Relaxed point defects in Ca2GaSbO6 (P21/c)

Each is one defect in a periodic cell, named by the atoms that it adds and removes. Nearby atoms may have rearranged, and its site needn't be the most stable one. Unless it was free, the lattice is the bulk crystal's, which may come from another functional.

Sb in place of one O atom (Ca16Ga8O47Sb9, charge +3), loosely relaxed in r2SCAN:
80
Lattice="-10.8058 0 -0.0005 -5.3793 5.5106 7.6871 5.3793 5.5106 -7.6871" pbc="T T T"
Ca 2.954 4.9 -5.869
O -4.974 5.628 -5.783
Ca -2.679 5.26 -5.749
O 0.759 5.941 -5.632
Ga 2.081 7.193 -4.781
O -1.103 3.921 -4.264
O -7.136 6.381 -4.258
O -6.448 3.787 -4.194
O -1.618 6.64 -4.177
Sb -5.412 5.465 -3.865
Ga -2.694 2.781 -3.831
Sb -0.05 5.469 -3.772
O -4.468 7.21 -3.591
O -3.786 4.411 -3.537
O 1.583 4.361 -3.52
O 1.012 7.065 -3.289
O -5.877 5.414 -1.963
Ca -2.763 5.764 -1.974
O -7.658 2.68 -1.9
O -2.189 2.659 -1.934
Ca -5.357 3.049 -1.941
Ca 0.086 2.996 -1.909
O -0.512 5.283 -1.876
Ca -8.156 5.789 -1.896
O -2.287 8.112 -1.94
O -7.394 8.209 -1.851
Ca 0.056 8.576 -1.836
Ca -5.096 8.563 -1.714
O -4.261 1.605 -0.473
O -3.825 4.412 -0.461
O -9.688 1.671 -0.258
O -9.245 4.38 -0.338
O -4.179 7.051 -0.268
O -9.566 7.152 -0.346
O -9.13 9.915 -0.314
O -3.723 9.87 -0.242
Sb -2.743 2.8 -0.06
Ga -10.785 0.021 0.013
Ga -5.338 0.084 0.036
Sb -8.1 2.834 0.006
Ga -10.785 5.486 0.018
Ga -5.407 5.518 -0.043
Sb -2.619 8.229 -0.025
Sb -8.023 8.33 0.069
O -6.549 3.991 0.293
O -6.907 6.734 0.35
O -1.454 6.697 0.284
O -1.026 9.367 0.296
O -6.976 1.21 0.385
O -1.641 1.207 0.466
O -1.214 3.933 0.511
O -6.427 9.491 0.474
O -3.543 3.067 1.736
Ca -2.781 5.523 1.673
Ca -10.729 2.469 1.81
Ca -5.795 2.619 1.921
O -8.451 2.973 1.948
Ca -8.025 5.368 1.928
Ca -10.786 7.946 1.906
Ca -5.405 7.983 1.949
O -3.072 8.219 1.907
O -10.339 5.582 1.958
O -5.014 5.617 1.974
O -8.53 8.387 1.954
O -12.44 6.584 3.536
O -6.996 6.672 3.557
O -6.449 3.926 3.66
Ga -8.122 2.783 3.869
Sb -10.776 5.562 3.915
Sb -5.405 5.574 3.902
Ga -13.473 8.244 3.868
Sb -12.858 3.544 4.056
O -9.687 7.15 4.189
O -4.295 7.164 4.195
O -9.212 4.365 4.252
O -3.737 4.51 4.419
O -5.826 5.462 5.83
Ca -8.129 5.807 5.776
O -11.241 5.376 5.859
Ca -13.532 5.945 5.938

Sb in place of one O atom (Ca16Ga8O47Sb9, charge +5), loosely relaxed in r2SCAN:
80
Lattice="-10.8058 0 -0.0005 -5.3793 5.5106 7.6871 5.3793 5.5106 -7.6871" pbc="T T T"
Ga 0.081 5.571 -7.482
Ca 3.03 4.918 -5.862
O -5.02 5.617 -5.774
Ca -2.701 5.291 -5.744
O 0.753 5.899 -5.628
Ga 2.044 7.079 -4.824
O -1.087 3.925 -4.264
O -7.077 6.626 -4.287
O -6.464 3.859 -4.182
O -1.583 6.654 -4.189
Ga -8.093 2.757 -3.82
Ga -2.665 2.82 -3.813
Sb -5.395 5.506 -3.848
Sb -0.06 5.473 -3.743
O -4.439 7.227 -3.612
O -3.784 4.438 -3.52
O 1.602 4.398 -3.531
O 1.045 7.082 -3.309
O -5.87 5.49 -1.956
O -7.643 2.662 -1.918
O -2.195 2.669 -1.913
Ca 0.08 2.991 -1.894
Ca -5.356 3.128 -1.883
O -0.498 5.294 -1.866
Ca -2.748 5.739 -1.929
Ca -8.176 5.772 -1.86
O -7.481 8.092 -1.861
O -2.342 8.127 -1.942
Ca 0.036 8.544 -1.835
Ca -5.103 8.436 -1.695
O -4.299 1.571 -0.455
O -3.847 4.373 -0.391
O -9.239 4.366 -0.322
O -9.581 7.148 -0.31
O -9.145 9.903 -0.291
O -3.783 9.872 -0.272
O -9.686 1.67 -0.231
O -4.154 7.014 -0.214
Ga -10.787 0.031 0.015
Sb -8.086 2.818 0
Sb -2.729 2.782 -0.039
Ga -10.783 5.489 0.004
Ga -5.413 5.532 -0.014
Sb -2.631 8.237 -0.018
Sb -8.036 8.321 0.084
O -6.945 1.176 0.333
O -6.544 3.99 0.266
O -1.447 6.713 0.275
O -1.052 9.39 0.255
O -1.653 1.182 0.428
O -6.891 6.751 0.37
O -6.408 9.49 0.402
O -1.2 3.94 0.488
Ca -2.774 5.505 1.659
Ca -10.741 2.493 1.815
Ca -10.781 8.034 1.831
Ca -5.749 2.679 1.928
O -8.421 2.948 1.943
O -3.385 3.054 1.855
Ca -7.967 5.348 1.905
O -10.284 5.597 1.935
O -3.061 8.259 1.916
O -5.025 5.577 1.986
Ca -5.403 7.984 1.954
O -8.522 8.406 1.975
O -12.38 6.557 3.434
O -7 6.681 3.57
O -6.491 3.944 3.667
Sb -10.667 5.7 3.816
Ga -8.118 2.777 3.86
Sb -5.418 5.573 3.901
Sb -12.819 3.63 4.206
O -9.291 4.391 4.246
O -4.255 7.136 4.192
O -9.671 7.224 4.302
O -3.772 4.411 4.408
O -11.648 4.937 5.379
O -5.772 5.473 5.829
Ca -8.07 5.783 5.798
Ca -13.684 5.972 5.942

Sb in place of one O atom (Ca16Ga8O47Sb9, charge +7), loosely relaxed in r2SCAN:
80
Lattice="-10.8058 0 -0.0005 -5.3793 5.5106 7.6871 5.3793 5.5106 -7.6871" pbc="T T T"
Ga 0.05 5.609 -7.481
Ca 3.106 4.797 -5.816
Ca -2.702 5.393 -5.707
O -5.103 5.684 -5.742
O 0.751 5.923 -5.692
Ga 2.212 7.066 -5.321
O -0.975 4.003 -4.156
O -1.491 6.754 -4.208
O -7.002 7.055 -4.233
O -6.476 3.938 -4.107
Ga -2.604 2.896 -3.822
Sb -5.349 5.565 -3.793
Sb 0.043 5.623 -3.807
Ga 2.573 2.97 -3.698
O 1.725 4.631 -3.615
O 1.314 7.362 -3.586
O -3.779 4.429 -3.497
O -4.3 7.177 -3.508
O -2.305 2.593 -1.953
O -7.66 2.648 -1.934
Ca -5.405 3.121 -1.937
O -5.92 5.557 -1.947
O -0.3 5.594 -1.922
Ca -2.654 5.763 -1.946
O -2.295 8.111 -1.894
Ca 0.012 8.5 -1.86
Ca -0.019 3.071 -1.845
Ca -8.195 5.802 -1.776
O -7.438 8.038 -1.747
Ca -5.11 8.45 -1.647
O -4.366 1.592 -0.503
O -3.904 4.462 -0.478
O -9.274 4.341 -0.36
O -9.553 7.199 -0.274
O -9.102 9.915 -0.269
O -9.728 1.662 -0.223
Sb -2.836 2.884 -0.108
O -4.154 7.053 -0.111
O -3.738 9.839 -0.146
Sb -8.11 2.822 0.021
Ga -10.744 5.546 0.014
Ga -5.446 5.572 -0.027
Sb -2.583 8.205 0.02
Ga -10.674 10.96 0.033
O -1.175 3.912 0.135
Sb -8.01 8.349 0.155
O -6.98 1.2 0.334
O -6.583 4.025 0.251
O -1.437 6.672 0.337
O -0.995 9.366 0.298
O -6.874 6.793 0.443
O -6.394 9.529 0.425
O -1.977 1.289 0.734
Ca -2.875 5.487 1.636
Ca -10.805 2.566 1.722
O -3.472 3.236 1.791
Ca -7.914 5.361 1.925
O -10.225 5.676 1.902
Ca -10.702 8.034 1.935
Ca -5.74 2.791 1.965
O -8.453 2.974 1.963
O -5.1 5.612 2.038
Ca -5.346 8.026 1.959
O -8.49 8.519 2.029
O -2.872 8.092 2.066
O -12.087 4.194 2.876
O -7.061 6.729 3.607
O -6.513 3.999 3.724
Sb -10.688 5.359 3.743
Ga -8.087 2.795 3.888
Sb -5.469 5.643 3.957
O -10.114 7.113 4.166
O -4.261 7.2 4.24
Sb -13.162 3.304 4.254
O -9.236 4.32 4.358
O -3.783 4.547 4.409
O -11.822 4.822 5.245
Ca -8.126 5.756 5.85
O -5.821 5.508 5.898
Ca -13.656 5.962 5.985

Sb in place of one O atom (Ca16Ga8O47Sb9, charge -1), loosely relaxed in r2SCAN:
80
Lattice="-10.8058 0 -0.0005 -5.3793 5.5106 7.6871 5.3793 5.5106 -7.6871" pbc="T T T"
Sb -4.488 5.263 -6.035
Ca -1.889 5.069 -5.77
Ca 2.774 5.169 -5.713
O 0.442 5.673 -5.733
O -7.084 6.671 -4.182
O -6.605 3.821 -4.103
O -0.988 3.873 -4.071
O -1.558 6.649 -4.149
Ga -2.717 2.787 -3.793
Sb 0.061 5.576 -3.757
Ga -2.741 8.235 -3.834
Ga -8.131 8.258 -3.807
Sb -5.444 5.529 -3.73
O 1.606 4.418 -3.464
O 1.08 7.19 -3.416
O -4.293 7.158 -3.311
O -3.822 4.262 -3.227
Ca -5.415 2.99 -1.966
Ca 0.056 3.11 -1.99
O -7.666 2.632 -1.91
O -2.192 2.552 -1.89
O -5.928 5.329 -1.869
O -0.465 5.428 -1.873
Ca -8.167 5.745 -1.865
Ca -2.765 5.804 -1.912
O -7.533 7.991 -1.938
O -2.254 8.132 -1.921
Ca -5.325 8.574 -1.876
Ca 0.029 8.527 -1.795
O -9.724 1.697 -0.59
O -9.072 9.739 -0.634
O -4.352 1.683 -0.375
O -3.805 9.912 -0.378
Ga -0.292 0.287 -0.269
O -9.228 4.373 -0.326
O -3.811 4.421 -0.324
O -9.674 7.107 -0.276
O -4.324 7.117 -0.323
Sb -8.143 2.736 0.004
Sb -2.762 2.808 -0.008
Ga -10.821 5.505 0.028
Ga -5.426 5.476 0.006
Sb -8.042 8.231 -0.041
Sb -2.749 8.239 0.005
O -6.97 1.147 0.311
O -6.984 6.59 0.325
O -6.365 9.328 0.257
O -1.21 9.345 0.318
O -1.796 1.171 0.375
O -6.546 3.871 0.353
O -1.133 3.88 0.35
O -1.623 6.62 0.365
Ca -5.478 2.519 1.91
O -8.607 2.939 1.917
O -3.207 2.936 1.924
Ca -2.663 5.249 1.936
Ca -8.062 5.272 1.92
O -10.364 5.602 1.925
O -4.951 5.604 1.914
Ca -5.501 7.895 1.938
Ca -10.856 7.977 1.923
O -8.294 8.252 1.93
O -3.246 8.375 1.935
Ca -10.907 2.591 1.99
O -11.946 3.917 3.523
O -6.538 3.889 3.457
O -12.418 6.615 3.503
O -6.987 6.622 3.53
Sb -10.822 5.509 3.829
Sb -5.417 5.472 3.82
Ga -2.717 8.241 3.851
O -9.244 4.366 4.163
O -3.824 4.38 4.186
O -9.7 7.105 4.155
O -4.32 7.098 4.174
O -5.988 5.306 5.698
O -11.251 5.415 5.745
Ca -13.554 5.804 5.72
Ca -8.249 5.791 5.684
Ga -10.705 5.551 7.607

Sb in place of one O atom (Ca16Ga8O47Sb9, charge -3), loosely relaxed in r2SCAN:
80
Lattice="-10.8058 0 -0.0005 -5.3793 5.5106 7.6871 5.3793 5.5106 -7.6871" pbc="T T T"
Ga -0.003 5.517 -7.646
O -4.926 5.799 -6.009
Ca 2.827 5.196 -5.805
Ca -2.757 5.269 -5.718
O 0.509 5.658 -5.74
O -6.547 3.864 -4.152
O -1.095 3.86 -4.185
O -1.648 6.569 -4.198
O -7.724 6.405 -4.049
Ga 2.255 8.119 -4.012
Ga -8.068 2.765 -3.842
Ga -2.733 2.823 -3.818
Sb -0.038 5.486 -3.836
Sb -5.48 5.802 -3.824
Ga -2.687 8.316 -3.7
O -3.775 4.411 -3.515
O 1.475 4.284 -3.411
O 0.729 7.236 -3.439
O -3.995 7.196 -3.053
Ca 0.014 3.005 -2.036
Ca -5.308 3.224 -2.042
O -7.514 2.605 -1.95
O -2.273 2.656 -1.913
O -0.457 5.339 -1.898
Ca -8.216 5.772 -1.913
Ca -2.724 5.756 -1.92
O -5.95 5.494 -1.774
O -7.677 8.076 -1.768
O -2.035 8.147 -1.797
Ca 0.136 8.606 -1.8
Ca -5.36 8.453 -1.563
O -9.56 1.553 -0.635
O -4.352 1.64 -0.429
O -3.868 4.41 -0.43
O -9.694 7.105 -0.35
O -9.163 9.858 -0.381
O -9.293 4.229 -0.324
O -3.745 9.869 -0.291
O -4.209 7.104 -0.157
Sb -8.012 2.714 -0.084
Ga -10.741 10.964 -0.074
Sb -2.823 2.803 -0.003
Ga -5.423 5.513 0.047
Ga -10.805 5.571 0.033
Sb -2.63 8.26 0.046
Sb -8.101 8.234 0.086
O -1.656 1.235 0.308
O -1.263 4.006 0.277
O -7 1.079 0.354
O -6.515 3.886 0.358
O -6.486 9.391 0.437
O -1.057 9.413 0.407
O -6.977 6.669 0.536
O -1.55 6.676 0.47
Ca -10.611 2.51 1.119
O -3.544 2.993 1.803
Ca -5.705 2.404 1.939
O -8.456 2.793 1.866
Ca -2.694 5.289 1.933
O -10.173 5.801 1.875
O -3.143 8.409 1.947
Ca -7.99 5.164 1.981
O -4.965 5.631 1.96
Ca -5.414 7.98 1.972
Ca -10.874 8.052 2.026
O -8.615 8.465 1.954
Sb -11.638 3.238 3.469
O -6.482 3.881 3.497
O -12.413 6.613 3.537
O -6.979 6.694 3.523
Sb -10.673 5.548 3.851
Sb -5.436 5.517 3.875
O -8.9 4.57 4.149
O -4.286 7.11 4.151
O -9.711 7.205 4.207
O -3.891 4.384 4.255
Ca -13.418 5.693 5.697
O -5.935 5.401 5.796
Ca -8.193 5.857 5.846
O -11.133 5.355 5.853

Sb in place of one O atom (Ca16Ga8O47Sb9, charge +2, atomic moments summing to 0.8 μB), loosely relaxed in r2SCAN:
80
Lattice="-10.8058 0 -0.0005 -5.3793 5.5106 7.6871 5.3793 5.5106 -7.6871" pbc="T T T"
Ca 2.712 4.871 -6.07
Ca -2.683 5.253 -5.773
O -4.968 5.647 -5.839
O 0.467 5.646 -5.777
Sb 2.645 7.145 -4.573
O -6.55 3.842 -4.275
O -1.135 3.84 -4.197
O -1.617 6.591 -4.199
Sb -0.056 5.417 -3.861
Sb -5.439 5.485 -3.88
Ga -2.681 8.248 -3.833
O -4.301 7.142 -3.577
O -3.863 4.364 -3.536
O 1.611 4.396 -3.542
O 0.968 7.073 -3.479
O -2.22 2.615 -1.959
Ca -2.754 5.686 -1.995
O -2.241 8.039 -1.953
O -7.671 2.739 -1.916
Ca 0.044 3.007 -1.887
Ca -5.363 3.052 -1.922
O -0.449 5.319 -1.923
O -5.91 5.37 -1.915
Ca -5.106 8.477 -1.892
Ca 0.051 8.545 -1.887
Ca -8.181 5.654 -1.722
O -7.386 8.026 -1.728
O -4.295 1.521 -0.457
O -3.842 4.332 -0.44
O -4.246 7.017 -0.369
O -9.623 7.11 -0.386
O -9.162 9.849 -0.387
O -3.794 9.772 -0.372
O -9.68 1.644 -0.305
O -9.262 4.322 -0.247
Sb -2.745 2.74 -0.088
Sb -2.668 8.125 -0.056
Sb -8.078 2.779 0.007
Ga -10.799 5.499 0.011
Ga -5.395 5.489 0.014
Ga -10.791 10.998 -0.007
Ga -5.427 10.975 -0.024
Sb -8.062 8.254 0.097
O -1.091 9.317 0.247
O -7.002 1.142 0.287
O -6.515 3.912 0.33
O -1.534 6.595 0.331
O -1.63 1.154 0.395
O -1.166 3.87 0.352
O -6.97 6.635 0.464
O -6.508 9.425 0.478
Ca -10.679 2.551 1.775
O -3.398 2.979 1.772
Ca -5.651 2.46 1.908
O -8.427 2.874 1.938
Ca -2.63 5.288 1.886
O -10.258 5.716 1.918
Ca -10.86 7.99 1.883
Ca -5.444 7.951 1.94
O -3.139 8.194 1.871
Ca -8.002 5.235 1.982
O -4.912 5.603 1.966
O -8.607 8.408 1.962
O -11.736 3.997 3.316
O -6.993 6.63 3.525
O -6.417 3.877 3.59
O -12.381 6.625 3.552
Sb -10.72 5.572 3.84
Ga -8.105 8.251 3.839
Ga -2.684 8.257 3.823
Sb -5.389 5.55 3.876
O -9.142 4.398 4.19
O -4.306 7.18 4.199
O -9.677 7.146 4.26
O -3.747 4.526 4.352
Ga -13.07 3.513 4.475
O -11.379 5.188 5.71
O -5.837 5.428 5.802
Ca -8.119 5.76 5.76
Ca -13.601 5.994 5.871

Sb in place of one O atom (Ca16Ga8O47Sb9, charge +4, atomic moments summing to 0.8 μB), loosely relaxed in r2SCAN:
80
Lattice="-10.8058 0 -0.0005 -5.3793 5.5106 7.6871 5.3793 5.5106 -7.6871" pbc="T T T"
Ca 3.005 4.89 -5.88
Ca -2.684 5.275 -5.756
O -4.995 5.619 -5.783
O 0.742 5.907 -5.649
Ga 2.023 7.076 -4.842
O -1.095 3.911 -4.259
O -7.101 6.548 -4.295
O -6.468 3.835 -4.195
O -1.601 6.643 -4.188
Sb -5.398 5.487 -3.86
Ga -8.099 2.741 -3.814
Ga -2.686 2.798 -3.829
Sb -0.061 5.464 -3.763
O -4.45 7.217 -3.6
O -3.786 4.425 -3.524
O 1.599 4.387 -3.538
O 1.03 7.07 -3.31
O -5.88 5.452 -1.965
Ca -2.757 5.751 -1.95
O -7.657 2.681 -1.91
O -2.194 2.668 -1.924
Ca 0.082 2.99 -1.905
Ca -5.355 3.091 -1.907
O -0.5 5.288 -1.874
Ca -8.17 5.78 -1.87
O -2.299 8.11 -1.948
O -7.431 8.172 -1.857
Ca 0.049 8.559 -1.841
Ca -5.107 8.527 -1.715
O -4.281 1.621 -0.428
O -3.831 4.401 -0.409
O -9.686 1.664 -0.26
O -9.246 4.377 -0.322
O -4.176 7.042 -0.255
O -9.575 7.146 -0.325
O -9.134 9.913 -0.315
O -3.734 9.866 -0.245
Sb -2.727 2.8 -0.051
Ga -10.775 0.019 0.004
Ga -5.35 0.07 0.022
Sb -8.099 2.827 0
Ga -10.784 5.487 0.021
Ga -5.415 5.533 -0.027
Sb -2.623 8.225 -0.034
Sb -8.032 8.33 0.075
O -6.548 3.992 0.271
O -1.452 6.696 0.278
O -1.029 9.366 0.275
O -6.969 1.204 0.363
O -1.649 1.194 0.448
O -6.91 6.739 0.358
O -1.199 3.935 0.503
O -6.427 9.485 0.454
Ca -2.777 5.534 1.679
Ca -10.721 2.472 1.804
O -3.429 3.065 1.828
Ca -5.773 2.644 1.905
O -8.439 2.96 1.942
Ca -8.014 5.357 1.921
Ca -10.784 7.978 1.884
Ca -5.393 7.99 1.945
O -3.043 8.213 1.913
O -10.34 5.59 1.982
O -5.018 5.604 1.977
O -8.534 8.401 1.96
O -6.475 3.932 3.647
O -12.436 6.532 3.552
O -7.006 6.674 3.563
Ga -8.118 2.776 3.861
Sb -10.725 5.625 3.917
Sb -5.419 5.573 3.898
Sb -12.904 3.508 4.077
O -4.28 7.147 4.198
O -9.681 7.2 4.229
O -9.247 4.366 4.25
O -3.77 4.453 4.408
O -11.287 5.311 5.799
O -5.815 5.459 5.825
Ca -8.109 5.804 5.795
Ca -13.566 5.943 5.919

Sb in place of one O atom (Ca16Ga8O47Sb9, charge +6, atomic moments summing to 0.9 μB), loosely relaxed in r2SCAN:
80
Lattice="-10.8058 0 -0.0005 -5.3793 5.5106 7.6871 5.3793 5.5106 -7.6871" pbc="T T T"
Ga 0.061 5.62 -7.451
Ca 3.043 4.824 -5.809
O -5.053 5.612 -5.759
Ca -2.703 5.349 -5.712
O 0.756 5.925 -5.675
Ga 2.188 7.1 -5.124
O -1.034 3.993 -4.183
O -7.039 6.694 -4.203
O -1.575 6.721 -4.205
O -6.487 3.856 -4.124
Ga -2.665 2.853 -3.815
Sb -5.4 5.534 -3.815
Sb -0.014 5.598 -3.786
Ga -2.73 8.285 -3.806
Ga 2.574 2.958 -3.698
O 1.651 4.561 -3.584
O -4.382 7.199 -3.553
O -3.808 4.419 -3.508
O 1.136 7.234 -3.52
Ca -2.704 5.749 -1.96
O -7.644 2.638 -1.923
O -2.3 2.599 -1.939
Ca -5.393 3.114 -1.92
O -5.911 5.502 -1.94
O -0.394 5.505 -1.9
Ca -8.192 5.867 -1.878
O -2.313 8.098 -1.897
Ca 0.014 8.524 -1.875
Ca -0.024 3.081 -1.841
O -7.394 8.104 -1.747
Ca -5.092 8.475 -1.653
O -4.355 1.57 -0.512
O -3.884 4.436 -0.455
O -9.232 4.382 -0.395
O -9.547 7.212 -0.347
O -9.119 9.915 -0.267
O -9.728 1.685 -0.21
O -3.749 9.83 -0.156
Sb -2.814 2.846 -0.077
O -4.147 7.033 -0.145
Sb -8.111 2.846 0.023
Ga -10.724 5.55 0.002
Ga -5.443 5.559 -0.041
Sb -2.586 8.201 0.025
Ga -10.699 10.977 0.039
Sb -8.007 8.346 0.128
O -1.156 3.892 0.174
O -6.551 4.001 0.279
O -1.026 9.385 0.287
O -6.986 1.213 0.359
O -1.412 6.688 0.364
O -6.854 6.799 0.43
O -6.395 9.548 0.414
O -1.932 1.282 0.741
Ca -2.88 5.48 1.593
Ca -10.815 2.506 1.757
O -3.478 3.204 1.798
Ca -7.84 5.357 1.908
O -10.097 5.807 1.861
Ca -10.688 8.108 1.886
Ca -5.748 2.743 1.993
O -8.478 3.016 1.962
O -5.096 5.622 2.041
Ca -5.367 8.033 1.968
O -2.921 8.093 2.046
O -8.47 8.499 2.004
O -11.962 4.354 2.785
O -7.057 6.722 3.611
O -6.508 3.993 3.731
Sb -10.584 5.447 3.686
Sb -5.462 5.648 3.965
O -9.954 7.168 4.177
O -4.266 7.21 4.249
Sb -13.045 3.504 4.253
O -9.219 4.332 4.362
O -3.815 4.577 4.458
O -11.785 4.956 5.19
O -5.831 5.535 5.908
Ca -8.115 5.759 5.873
Ca -13.668 5.985 6.029

Sb in place of one Ca atom (Ca15Ga8O48Sb9, charge +3), loosely relaxed in r2SCAN:
80
Lattice="-10.8058 0 -0.0005 -5.3793 5.5106 7.6871 5.3793 5.5106 -7.6871" pbc="T T T"
Ca 2.742 5.24 -5.842
Ca -2.695 5.29 -5.775
O -5.012 5.677 -5.772
O 0.476 5.659 -5.692
O -6.53 3.88 -4.229
O -1.111 3.882 -4.188
O -1.604 6.679 -4.185
O -7.203 6.533 -4.045
Sb -5.481 5.491 -3.867
Sb -0.071 5.5 -3.828
O -4.392 7.089 -3.497
O -3.916 4.378 -3.431
O 1.708 4.512 -3.337
O 1.195 7.018 -3.268
Sb -8.259 5.915 -2.075
O -7.562 2.547 -1.95
O -2.305 2.622 -1.93
Ca -0.021 2.935 -1.931
Ca -5.305 2.973 -1.921
O -0.514 5.328 -1.93
O -6.288 5.381 -1.91
Ca -2.785 5.781 -1.922
O -7.584 7.88 -1.911
O -2.305 8.14 -1.931
Ca -5.275 8.553 -1.91
Ca -0.014 8.588 -1.888
O -9 4.536 -0.614
O -9.515 6.98 -0.584
O -3.849 4.377 -0.377
O -9.205 9.819 -0.378
O -4.291 1.605 -0.309
O -9.664 1.688 -0.33
O -4.298 7.09 -0.345
O -3.811 9.883 -0.32
Sb -8.03 2.776 -0.059
Ga -5.403 0.01 -0.013
Ga -0.009 0.021 -0.004
Sb -2.717 2.765 -0.007
Ga -0.019 5.508 -0.036
Sb -2.713 8.265 0.002
Ga -5.425 5.505 0.066
Sb -8.062 8.269 0.053
O -1.097 3.9 0.306
O -1.547 6.693 0.318
O -6.5 9.411 0.327
O -1.1 9.396 0.301
O -6.98 1.14 0.356
O -1.578 1.186 0.354
O -6.471 3.889 0.361
O -6.975 6.679 0.443
O -10.304 5.619 1.849
Ca -10.81 2.526 1.859
Ca -5.474 2.504 1.885
O -8.547 2.948 1.856
O -3.178 2.909 1.922
Ca -2.625 5.283 1.868
Ca -10.904 7.994 1.942
Ca -5.439 7.992 1.921
O -8.616 8.422 1.927
O -3.152 8.41 1.941
Ca -8.005 5.261 1.979
O -4.902 5.635 1.952
O -12.366 6.61 3.448
O -11.871 3.852 3.482
O -6.455 3.887 3.545
O -6.955 6.659 3.528
Ga -8.095 2.775 3.829
Ga -2.669 2.841 3.78
Sb -10.786 5.49 3.808
Ga -8.116 8.244 3.842
Sb -5.363 5.521 3.855
Ga -13.441 8.22 3.85
O -9.692 7.099 4.15
O -9.195 4.362 4.15
O -4.252 7.151 4.188
O -3.788 4.341 4.252
O -11.244 5.349 5.735
Ca -8.146 5.762 5.748
O -5.817 5.442 5.78
Ca -13.535 5.782 5.773

Sb in place of one Ca atom (Ca15Ga8O48Sb9, charge +2, atomic moments summing to 0.9 μB), loosely relaxed in r2SCAN:
80
Lattice="-10.8058 0 -0.0005 -5.3793 5.5106 7.6871 5.3793 5.5106 -7.6871" pbc="T T T"
Ca 2.733 5.253 -5.796
O -4.981 5.653 -5.78
Ca -2.683 5.277 -5.745
O 0.452 5.656 -5.719
O -6.538 3.898 -4.198
O -1.123 3.893 -4.187
O -1.595 6.68 -4.182
O -7.079 6.612 -4.145
Sb -5.447 5.505 -3.871
Sb -0.054 5.506 -3.828
O -3.875 4.376 -3.468
O -4.343 7.102 -3.498
O 1.631 4.435 -3.394
O 1.181 7.032 -3.335
O -7.621 2.593 -1.925
O -2.288 2.616 -1.923
Ca -5.343 3.001 -1.923
Ca -0.006 2.971 -1.916
O -6.059 5.405 -1.922
O -0.51 5.353 -1.92
Ca -2.79 5.78 -1.922
Sb -8.243 5.904 -1.935
O -7.622 7.999 -1.923
O -2.294 8.135 -1.919
Ca -5.308 8.54 -1.916
Ca -0.007 8.565 -1.91
O -9.15 4.438 -0.458
O -9.614 7.039 -0.49
O -3.847 4.371 -0.37
O -9.224 9.846 -0.384
O -9.697 1.646 -0.34
O -4.314 1.615 -0.325
O -4.316 7.116 -0.328
O -3.823 9.883 -0.328
Ga -5.417 0.002 -0.002
Ga -0.019 0.012 -0.007
Sb -8.086 2.748 -0.018
Sb -2.73 2.758 -0.002
Ga -5.419 5.503 0.036
Ga -0.053 5.505 0.001
Sb -8.103 8.283 0.028
Sb -2.722 8.27 0.008
O -6.522 3.895 0.345
O -1.124 3.89 0.331
O -7.054 6.625 0.321
O -1.595 6.674 0.349
O -6.518 9.393 0.346
O -1.109 9.391 0.32
O -7.004 1.133 0.364
O -1.604 1.165 0.354
Ca -10.859 2.5 1.893
Ca -5.493 2.503 1.883
O -8.579 2.916 1.892
O -3.199 2.9 1.923
Ca -2.655 5.266 1.913
O -10.338 5.645 1.891
O -4.944 5.649 1.933
Ca -5.449 8.001 1.93
O -8.61 8.41 1.92
O -3.168 8.42 1.941
Ca -8.044 5.247 1.955
Ca -10.909 8.005 1.953
O -11.903 3.885 3.481
O -6.489 3.891 3.519
O -12.394 6.633 3.486
O -6.984 6.659 3.495
Ga -8.111 2.768 3.839
Ga -2.687 2.802 3.803
Sb -10.806 5.502 3.831
Sb -5.397 5.517 3.849
Ga -8.12 8.255 3.848
Ga -13.481 8.245 3.855
O -9.214 4.372 4.168
O -3.812 4.357 4.212
O -9.709 7.113 4.175
O -4.288 7.138 4.188
O -11.271 5.352 5.756
O -5.858 5.41 5.768
Ca -13.563 5.787 5.753
Ca -8.168 5.766 5.76
